Computed properties of PbAl2ZrO6 (Amm2)

PbAl2ZrO6 was modelled from PbTi2SnO6 (Amm2; itself a constructed crystal) by replacing Ti by Al, then replacing Sn by Zr.

We optimised the atoms and lattice with plane-wave HSE06 in VASP, keeping the symmetry. For comparison we relaxed it with r2SCAN (VASP) and the machine-learned potential SevenNet-l3i5.

Computing times, on virtual CPUs of a shared Intel Xeon server
Method | k-points | One run
HSE06 (VASP) | 4×2×2 | 9.2 min on 2 CPUs
r2SCAN (VASP) | 7×4×4 | 2.2 min on 1 CPU
TASK (VASP) | 7×4×4 | 1.8 min on 1 CPU
CAM-B3LYP (VASP) | 4×2×2 | 7.3 min on 2 CPUs
HSE06+BSE (VASP) | 9×5×5 | 14 min on 16 CPUs
SevenNet-l3i5 | n/a | under 1 s on 1 CPU
One run is the wall time to compute the 10-atom cell from scratch, at fixed geometry with those k-points, plus any analysis of its bands, orbitals and charges, which differs between methods. Semilocal runs correct the energies, forces and stresses of HSE06 (VASP) for a coarse k-mesh, and a single run's time leaves them out. The time of a method with +BSE in its name includes its semilocal bands and screening, but not the run whose gap it borrows.

Spin-orbit coupling is left out of the properties listed below, though the crystal holds Pb. Optical values are for the mean permittivity over polarisations, from direct transitions, broadened by 0.1 eV or more, and lack excitons, local fields and phonons. They have a k-mesh of their own (16×10×10), which can leave them a few per cent off. For HSE06 they come from its own bands, often on a coarser mesh. The onset of absorption is not the band gap. In tests on known crystals, it was typically 23% too low in PBEsol and 8% too low in r2SCAN, but 9% too high with the hybrid HSE06. In tests on transparent crystals, the index at 589 nm was typically 11% too high in PBEsol and 6% too high in r2SCAN, and 3 or 4% off with the hybrid HSE06. The HSE06 k-mesh is coarse, which can put its gap about 0.1 eV off.

The crystal is orthorhombic (Amm2). Its primitive cell in fractional coordinates:
a, b, c = 3.398, 5.798, 5.798 Å; α, β, γ = 79.17°, 90°, 90°
O 0.5 0.6854 0.6854
O 0.5 0.1506 0.1506
O 0 0.4181 0.8987
O 0 0.8987 0.4181
O 0.5 0.5986 0.2432
O 0.5 0.2432 0.5986
Al 0.5 0.4576 0.9936
Al 0.5 0.9936 0.4576
Zr 0 0.5276 0.5276
Pb 0 0.9801 0.9801

Zr has 8 O at 2.13 to 2.35 Å; Al has 5 O at 1.79 to 2.01 Å; Pb has 4 O at 2.28 to 2.49 Å.

At 0 K, PBEsol in the program VASP finds no imaginary vibration at the zone centre.

Property | HSE06 | r2SCAN | SevenNet-l3i5
Band gap (eV) | 4.60 | 3.63 | n/a
Formation energy (eV/atom) | −2.781 | −2.960 | −2.621
Volume per atom (Å³) | 11.22 | 11.25 | 11.63
Onset of strong absorption (10 per μm), in eV | 5.48 | 4.62 | n/a
Reflectance at 589 nm (%) | 12.0 | 14.2 | n/a
Refractive index at 589 nm | 2.06 | 2.21 | n/a

In HSE06 the gap is indirect; the conduction edge is mainly Zr d. CAM-B3LYP typically makes a semiconductor's gap 2.5 eV too wide. The hybrid CAM-B3LYP in the program VASP disagrees on the band gap, giving 7.72 eV. Excitons were added by the Bethe-Salpeter equation (HSE06+BSE, in VASP), on r2SCAN bands moved rigidly to the gap of HSE06. In tests, such excitons' binding energies lay 10 to 90% above those of published calculations. The ions are held still. In a polar crystal their screening weakens the real binding, at times severalfold if it is well under 1 eV. The equation's k-mesh and limited bands can put its refractive index 5% off, or 10% near the absorption edge. HSE06's gap is often 1 to 3 eV too narrow in a wide-gap crystal, and about 1 eV in a thin film, which puts the excitons too low by as much, and an index up to 15% too high. In HSE06+BSE, the lowest direct exciton's binding energy is 0.74 eV, the lowest bright exciton's energy is 4.00 eV and the mean refractive index at 589 nm is 2.22. The binding energy counts from the smallest direct gap, and that exciton is bright.